Relaxed point defects in NbTaK2O6 (Cm)

Each is one defect in a periodic cell, named by the atoms that it adds and removes. Nearby atoms may have rearranged, and its site needn't be the most stable one. Unless it was free, the lattice is the bulk crystal's, which may come from another functional.

One O vacancy (K16Nb8O47Ta8, charge +2), loosely relaxed in r2SCAN:
79
Lattice="5.6601 -5.6617 -8.0045 5.6601 5.6617 -8.0045 5.6806 -5.6617 8.0092" pbc="T T T"
O 11.268 0.01 -14.038
O 9.851 -1.415 -12.038
O 12.674 -1.409 -12.031
O 9.847 1.414 -12.038
K 8.447 0.007 -10.054
K 11.316 -2.864 -10.048
O 8.435 -2.823 -10.041
O 14.085 -2.833 -10.047
O 8.422 2.826 -10.049
Nb 5.716 -5.66 -8
O 12.687 -4.273 -8.035
O 15.515 -4.265 -8.034
O 7.006 -4.225 -8.039
O 9.845 -4.238 -8.036
Nb 8.443 -2.935 -8.009
O 7.032 -1.405 -8.036
O 9.849 -1.435 -8.029
Nb 11.178 -0.179 -8.013
Nb 5.708 -0.004 -8.011
O 7.009 1.426 -8.038
O 7.008 4.26 -8.037
K 8.491 -5.685 -5.992
O 11.265 -5.668 -6.032
K 14.137 -5.64 -5.989
K 11.319 -2.866 -5.995
K 5.626 -2.818 -6.001
O 8.435 -2.828 -6.033
O 14.088 -2.831 -6.03
O 5.59 0.009 -6.031
K 8.45 0.005 -5.991
K 5.666 2.816 -5.997
O 8.429 2.823 -6.034
O 7.026 -4.248 -4.06
O 9.857 -7.086 -4.03
O 12.699 -7.072 -4.033
Ta 5.677 -5.657 -4.005
Ta 11.339 -5.669 -4.003
O 12.692 -4.253 -4.032
O 9.855 -4.235 -4.026
Ta 8.5 -2.839 -4.013
Ta 14.173 -2.838 -4.011
O 4.185 -1.422 -4.038
O 7.027 -1.412 -4.032
O 9.857 -1.42 -4.031
O 12.684 -1.409 -4.041
Ta 5.667 -0.006 -4.013
O 4.186 1.428 -4.04
O 7.022 1.408 -4.033
O 9.857 1.413 -4.037
Ta 8.504 2.822 -4.005
K 8.501 -5.693 -2.052
K 5.611 -2.806 -2.073
K 2.824 -0.02 -2.05
K 11.304 -8.482 -2.039
O 11.268 -5.654 -2.041
O 5.682 -5.567 -2.004
O 8.361 -2.894 -2.004
K 11.341 -2.845 -2.043
O 5.599 -0.005 -2.043
K 8.471 0.019 -2.048
O 11.281 0.008 -2.037
Nb 8.567 -8.49 -0.005
O 9.885 -7.102 -0.03
O 7.064 -6.972 -0.037
O 9.744 -4.288 -0.032
O 4.312 -4.191 -0.038
Nb 2.891 -2.826 -0.008
Nb 8.637 -2.718 -0.013
O 6.973 -1.54 -0.032
O 4.158 -1.392 -0.032
O 9.881 -1.386 -0.031
Nb 5.71 -0.007 -0.005
O 5.685 -5.568 1.928
O 8.372 -2.886 1.937
K 8.502 -5.688 2.014
K 5.62 -2.809 2.034
Ta 5.687 -5.657 4.014
O 7.038 -4.246 3.998
Ta 8.511 -2.837 4.005

One interstitial O atom (K16Nb8O49Ta8, charge -1, atomic moments summing to 0.9 μB), loosely relaxed in r2SCAN:
81
Lattice="5.6601 -5.6617 -8.0045 5.6601 5.6617 -8.0045 5.6806 -5.6617 8.0092" pbc="T T T"
O 11.263 0.023 -14.011
Ta 14.11 -2.811 -12.004
O 9.851 -1.4 -12.034
O 12.682 -1.41 -12.035
Ta 11.268 0.012 -12.02
O 9.842 1.422 -12.029
O 8.444 -2.811 -10.061
O 14.114 -2.818 -10.064
O 11.286 0.002 -10.056
K 11.278 -2.822 -10.012
K 8.42 0.028 -10.011
O 7.064 -4.267 -8.033
O 12.7 -4.236 -8.029
O 15.541 -4.233 -8.031
O 9.956 -4.096 -8.033
Nb 8.429 -2.83 -8.011
Nb 14.065 -2.84 -8.006
O 7.037 -1.417 -8.033
O 9.866 -1.401 -8.033
O 12.713 -1.397 -8.032
Nb 11.214 0.022 -8.012
O 9.782 1.308 -8.033
O 7.036 1.437 -8.032
O 6.881 4.166 -8.034
K 5.599 -2.811 -6.061
O 11.253 -5.685 -6.039
K 14.099 -5.633 -6.037
O 8.449 -2.811 -6.007
K 11.281 -2.822 -6.033
O 14.12 -2.819 -5.997
O 5.623 0.005 -5.999
K 8.426 0.028 -6.036
O 11.292 0.003 -6.013
K 5.61 2.841 -6.042
K 8.369 -5.576 -5.861
Ta 14.123 -8.458 -4.013
O 9.861 -7.062 -4.014
O 12.708 -7.056 -4.032
Ta 11.278 -5.638 -4.001
O 7.024 -4.23 -4.025
O 9.875 -4.229 -4.029
O 12.696 -4.231 -4.027
Ta 8.453 -2.797 -4.011
Ta 14.121 -2.811 -4.021
O 4.191 -1.401 -4.045
O 7.037 -1.395 -4.023
O 9.861 -1.399 -4.028
O 12.691 -1.41 -4.027
Ta 5.608 0.023 -4.025
Ta 11.277 0.013 -4.012
O 4.204 1.433 -4.029
O 7.026 1.431 -4.028
O 9.853 1.423 -4.036
K 5.672 -2.879 -2.179
K 2.7 0.085 -2.186
O 11.297 -5.656 -2.059
O 8.47 -2.829 -2.051
O 11.278 0.023 -2.056
K 11.275 -8.473 -1.978
K 8.446 -5.645 -1.98
O 2.815 -2.782 -2.032
K 11.286 -2.822 -1.999
O 5.588 -0.024 -2.028
K 8.434 0.029 -2
O 9.884 -7.061 -0.024
Nb 11.29 -5.591 -0.002
O 7.007 -4.194 -0.026
O 9.886 -4.236 -0.026
Nb 8.38 -2.774 -0.005
Nb 2.874 -2.698 -0.011
O 4.856 -2.054 -0.024
O 9.87 -1.398 -0.026
O 7.17 -1.314 -0.025
O 3.509 -0.714 -0.024
Nb 5.464 -0.061 -0.012
Nb 11.278 -0.028 -0.004
K 8.451 -5.646 1.947
O 2.82 -2.782 1.965
O 8.476 -2.829 1.996
K 5.678 -2.875 2.138
O 7.035 -4.23 3.975

O in place of one K atom (K15Nb8O49Ta8, charge +2, atomic moments summing to 0.8 μB), loosely relaxed in r2SCAN:
80
Lattice="5.6601 -5.6617 -8.0045 5.6601 5.6617 -8.0045 5.6806 -5.6617 8.0092" pbc="T T T"
O 12.647 -1.477 -12.048
O 9.842 -1.44 -12.03
Ta 11.222 -0.163 -12.008
O 8.423 2.809 -10.05
K 11.321 -2.853 -9.985
O 14.098 -2.855 -10.041
O 8.431 -2.828 -10.044
K 8.469 -0.007 -9.991
O 11.235 -0.025 -10.044
O 9.831 -4.251 -8.018
O 7.002 -4.247 -8.021
O 12.671 -4.247 -8.016
O 15.511 -4.246 -8.016
Nb 8.549 -2.828 -8.048
O 7.005 -1.424 -8
O 9.844 -1.418 -8.003
O 12.67 -1.439 -7.994
Nb 5.685 -0.016 -8.033
O 7.005 1.407 -8.034
O 9.852 1.407 -8.031
O 7.002 4.24 -8.021
K 8.472 -5.678 -6.051
K 8.478 0.035 -6.07
K 5.646 2.808 -6.064
K 14.147 -5.663 -6.045
O 5.642 -5.618 -5.964
O 11.219 -5.623 -5.97
O 14.103 -2.855 -5.998
K 5.629 -2.831 -6.047
K 11.325 -2.836 -6.043
O 5.583 0.007 -6.002
O 11.288 0.013 -6.002
O 8.43 2.81 -6.006
O 8.437 -2.861 -5.947
Ta 8.513 -8.481 -4.001
O 9.915 -7.144 -4.046
O 12.733 -7.091 -4.024
Ta 11.402 -5.776 -3.989
O 4.268 -4.235 -4.013
O 12.628 -4.246 -4.012
Ta 8.456 -2.578 -4.027
O 4.181 -1.422 -4.02
O 6.983 -1.434 -4.041
O 9.918 -1.432 -4.044
O 12.714 -1.405 -4.018
Ta 5.616 0.058 -4.014
O 4.196 1.417 -4.01
O 7.035 1.377 -4.015
O 9.862 1.387 -4.015
O 7.298 -4.422 -3.842
O 9.594 -4.406 -3.838
O 8.454 -5.122 -3.262
K 11.308 -8.507 -1.983
O 11.295 -5.696 -2.04
K 11.322 -2.851 -2.002
K 5.646 -2.838 -1.996
O 8.442 -2.692 -2.045
K 2.813 -0.017 -1.987
O 5.598 -0.01 -2.038
K 8.478 0.047 -1.964
O 11.273 -0.007 -2.036
Nb 8.566 -2.859 -0.067
Nb 8.548 -8.462 -0.032
O 9.865 -7.087 0.01
Nb 5.76 -5.657 -0.048
O 7.018 -4.227 -0.027
O 9.865 -4.236 -0.032
Nb 2.877 -2.847 -0.01
O 4.174 -1.42 -0.017
O 7.006 -1.415 0.019
O 9.854 -1.406 0.021
Nb 0.037 0.001 -0.018
Nb 5.72 -0.011 0.009
K 8.495 -5.671 1.938
K 5.65 -2.845 1.949
O 8.449 -2.849 2.015
Ta 8.523 -8.49 3.984
Ta 5.714 -5.635 3.973
O 7.05 -4.237 3.999
Ta 8.488 -2.897 3.954

O in place of one K atom (K15Nb8O49Ta8, charge -2, atomic moments summing to 0.9 μB), loosely relaxed in r2SCAN:
80
Lattice="5.6601 -5.6617 -8.0045 5.6601 5.6617 -8.0045 5.6806 -5.6617 8.0092" pbc="T T T"
O 11.293 -0.006 -14.025
O 9.87 -1.436 -12.084
O 12.691 -1.441 -12.056
O 9.869 1.395 -12.058
O 14.124 -2.887 -10.069
O 8.458 -2.839 -10.098
O 11.239 -0.007 -10.066
O 8.446 2.819 -10.082
K 11.302 -2.845 -10.047
K 8.484 -0.029 -10.041
O 7.048 -4.258 -8.063
O 9.875 -4.27 -8.06
O 12.723 -4.279 -8.051
O 15.555 -4.247 -8.055
Nb 8.528 -2.84 -8.052
O 7.036 -1.428 -8.058
O 9.882 -1.432 -8.056
O 9.779 1.321 -8.053
O 7.059 1.386 -8.056
O 7.048 4.233 -8.06
O 12.608 -1.603 -8.02
K 8.475 -5.675 -6.078
K 14.163 -5.696 -6.064
K 5.653 -2.853 -6.087
K 11.303 -2.848 -6.056
K 8.5 -0.026 -6.068
K 5.649 2.826 -6.064
O 11.278 -5.671 -6.028
O 14.132 -2.865 -6.032
O 8.459 -2.847 -6.021
O 5.639 -0.025 -6.031
O 8.452 2.829 -6.025
O 12.716 -7.086 -4.058
O 7.039 -4.248 -4.056
O 9.896 -4.242 -4.053
O 4.208 -1.433 -4.06
O 7.055 -1.424 -4.051
O 9.889 -1.428 -4.077
O 12.713 -1.429 -4.062
Ta 5.68 -0.008 -4.052
Ta 11.324 -0.01 -4.059
O 4.214 1.408 -4.062
O 9.882 1.406 -4.062
Ta 8.49 -8.469 -4.013
O 9.881 -7.09 -4.041
Ta 5.69 -5.673 -4.048
Ta 11.304 -5.669 -4.013
O 12.71 -4.265 -4.045
Ta 8.5 -2.876 -4.044
Ta 14.159 -2.858 -4.047
O 7.048 1.404 -4.048
K 5.589 -2.786 -2.185
O 11.33 -5.68 -2.063
O 8.464 -2.791 -2.06
O 5.621 -0.01 -2.073
O 11.301 -0.011 -2.09
K 11.323 -8.509 -2.014
K 11.317 -2.841 -2.032
K 2.812 -0.017 -2.022
K 8.5 -0.025 -2.039
O 7.814 -5.027 -0.355
Nb 8.512 -8.473 -0.052
Nb 5.839 -5.627 -0.096
Nb 8.41 -3.038 -0.092
O 4.254 -1.472 -0.052
O 9.901 -1.432 -0.051
O 9.866 -7.069 -0.021
Nb 11.334 -5.647 -0.049
O 10.063 -4.144 -0.001
O 6.468 -3.67 -0.046
Nb 2.895 -2.891 -0.029
O 7.137 -1.339 -0.047
Nb 11.306 -0.08 -0.046
Nb 5.737 -0.037 -0.03
O 5.708 -5.636 1.921
O 8.433 -2.906 1.925
K 8.546 -5.727 2.044
K 5.596 -2.785 2.086
Ta 8.506 -2.843 3.947
O 7.06 -4.263 3.959

Ta in place of one O atom (K16Nb8O47Ta9, charge +1, atomic moments summing to 1.8 μB), loosely relaxed in r2SCAN:
80
Lattice="5.6601 -5.6617 -8.0045 5.6601 5.6617 -8.0045 5.6806 -5.6617 8.0092" pbc="T T T"
Ta 14.111 -2.831 -12.002
O 9.838 -1.397 -12.04
O 12.67 -1.408 -11.999
O 8.398 2.86 -10.051
O 8.457 -2.86 -10.037
K 11.292 -2.814 -10.01
O 14.075 -2.795 -10.04
K 8.449 0.008 -10.045
O 11.27 0.01 -10.037
Nb 11.25 -5.538 -8.067
O 7.035 -4.251 -8.057
O 9.862 -1.435 -8.054
O 12.704 -1.378 -8.052
O 6.992 1.42 -8.067
O 9.783 1.375 -8.075
O 12.686 -4.196 -7.983
Nb 8.436 -2.744 -7.978
O 7.027 -1.425 -8.019
Nb 11.348 -0.023 -8.024
Nb 8.485 2.829 -8.039
O 6.992 4.242 -8.049
O 9.848 -4.252 -7.91
K 8.44 -5.682 -6.02
O 5.679 -5.632 -6.011
K 14.556 -5.22 -6.001
K 5.641 -2.793 -6.023
O 8.424 -2.824 -6.017
K 11.316 -2.793 -6.016
O 11.238 -0.089 -6.012
O 5.615 0.006 -6.017
K 8.425 -0.003 -6.02
K 5.612 2.848 -6.023
O 8.326 2.817 -6.008
O 9.857 -7.086 -4.07
O 12.707 -7.084 -4.102
O 9.881 -4.265 -4.136
O 12.695 -4.238 -4.073
Ta 5.684 -5.65 -3.99
Ta 11.25 -5.574 -3.98
O 7.047 -4.252 -4.013
O 4.231 -4.179 -3.974
Ta 8.455 -2.789 -4.019
O 4.188 -1.388 -4.013
O 7.04 -1.421 -4.037
O 9.869 -1.44 -4.01
O 12.697 -1.396 -3.999
Ta 5.659 0 -4.007
Ta 11.323 -0.026 -3.982
O 4.204 1.4 -3.989
O 7.002 1.423 -4.001
O 9.79 1.375 -3.958
Ta 2.873 2.785 -3.957
O 11.349 -5.726 -2.074
O 8.481 -2.88 -2.084
O 5.638 -0.04 -2.063
K 11.306 -8.48 -2.036
K 8.47 -5.652 -2.02
K 5.634 -2.818 -2.001
K 11.299 -2.82 -2.011
K 2.801 0.007 -2.001
K 8.466 0.011 -1.998
O 11.273 -0.01 -2.034
O 9.903 -9.847 -0.068
O 9.87 -7.046 -0.053
O 9.878 -4.274 -0.058
Nb 8.522 -2.82 -0.065
O 7.035 -1.386 -0.14
Nb 8.526 -8.465 -0.028
Nb 11.298 -5.607 0.013
O 6.984 -4.209 0.028
O 4.168 -1.427 0.007
O 9.843 -1.383 0.012
Nb 0.047 0.008 -0.019
Ta 6.957 -1.397 1.859
O 8.463 -8.386 1.992
K 8.469 -5.639 1.986
K 5.14 -3.304 2.009
O 8.489 -2.868 2.022
Ta 8.51 -8.451 4.006
O 7.007 -4.232 3.963

Nb in place of one O atom (K16Nb9O47Ta8, charge +1, atomic moments summing to 2 μB), loosely relaxed in r2SCAN:
80
Lattice="5.6601 -5.6617 -8.0045 5.6601 5.6617 -8.0045 5.6806 -5.6617 8.0092" pbc="T T T"
Ta 14.106 -2.832 -11.997
O 9.846 -1.399 -12.035
O 12.674 -1.405 -12.002
O 8.406 2.862 -10.052
O 8.454 -2.861 -10.035
K 11.287 -2.804 -10.018
O 14.072 -2.793 -10.037
K 8.454 0.01 -10.043
O 11.272 0.016 -10.038
Nb 11.273 -5.506 -8.093
O 7.027 -4.244 -8.051
O 9.864 -1.435 -8.057
O 6.987 1.428 -8.067
O 9.777 1.37 -8.073
O 12.674 -4.186 -7.984
Nb 8.432 -2.741 -7.99
O 7.026 -1.419 -8.019
Nb 11.351 -0.025 -8.022
O 7.006 4.251 -8.047
O 9.841 -4.259 -7.919
K 8.448 -5.678 -6.017
O 5.667 -5.633 -6.013
K 14.508 -5.268 -6.002
K 5.642 -2.796 -6.021
O 8.43 -2.824 -6.021
K 11.31 -2.795 -6.015
O 11.238 -0.097 -6.01
O 5.614 0.012 -6.019
K 8.425 -0.007 -6.017
O 8.323 2.813 -6.006
K 5.619 2.852 -6.019
O 9.866 -7.093 -4.07
O 12.72 -7.067 -4.066
O 9.884 -4.27 -4.132
O 12.692 -4.236 -4.067
Ta 5.677 -5.648 -3.991
Ta 11.258 -5.581 -3.968
O 7.045 -4.251 -4.019
O 4.225 -4.188 -3.984
Ta 8.453 -2.792 -4.018
O 4.189 -1.396 -4.026
O 7.043 -1.419 -4.042
O 9.873 -1.442 -4.006
O 12.701 -1.397 -3.998
Ta 5.648 0.004 -4.016
Ta 11.321 -0.031 -3.979
O 4.204 1.396 -3.981
O 7.001 1.423 -3.995
Ta 2.865 2.794 -3.974
O 9.787 1.369 -3.949
O 11.342 -5.724 -2.064
O 8.476 -2.883 -2.085
O 5.62 -0.056 -2.073
K 11.31 -8.483 -2.036
K 8.467 -5.647 -2.022
K 5.638 -2.817 -2.004
K 11.298 -2.816 -2.01
K 2.799 0.012 -2.007
K 8.474 0.014 -2.007
O 11.279 -0.008 -2.031
O 7.066 -1.347 -0.18
O 9.892 -9.855 -0.062
O 9.871 -4.279 -0.063
Nb 8.519 -2.806 -0.051
Nb 8.552 -8.451 -0.02
O 7.048 -7.035 -0.047
O 9.871 -7.049 -0.05
Nb 11.31 -5.584 0.013
O 6.971 -4.194 0.035
Nb 2.847 -2.818 -0.03
O 4.19 -1.439 0.024
O 9.856 -1.389 0.007
Nb 0.05 0.005 -0.012
Nb 6.904 -1.441 1.847
O 8.459 -8.401 1.989
K 8.467 -5.64 1.988
K 5.124 -3.327 2.024
O 8.537 -2.896 2.023
Ta 8.507 -8.456 4.007
O 7.003 -4.228 3.955
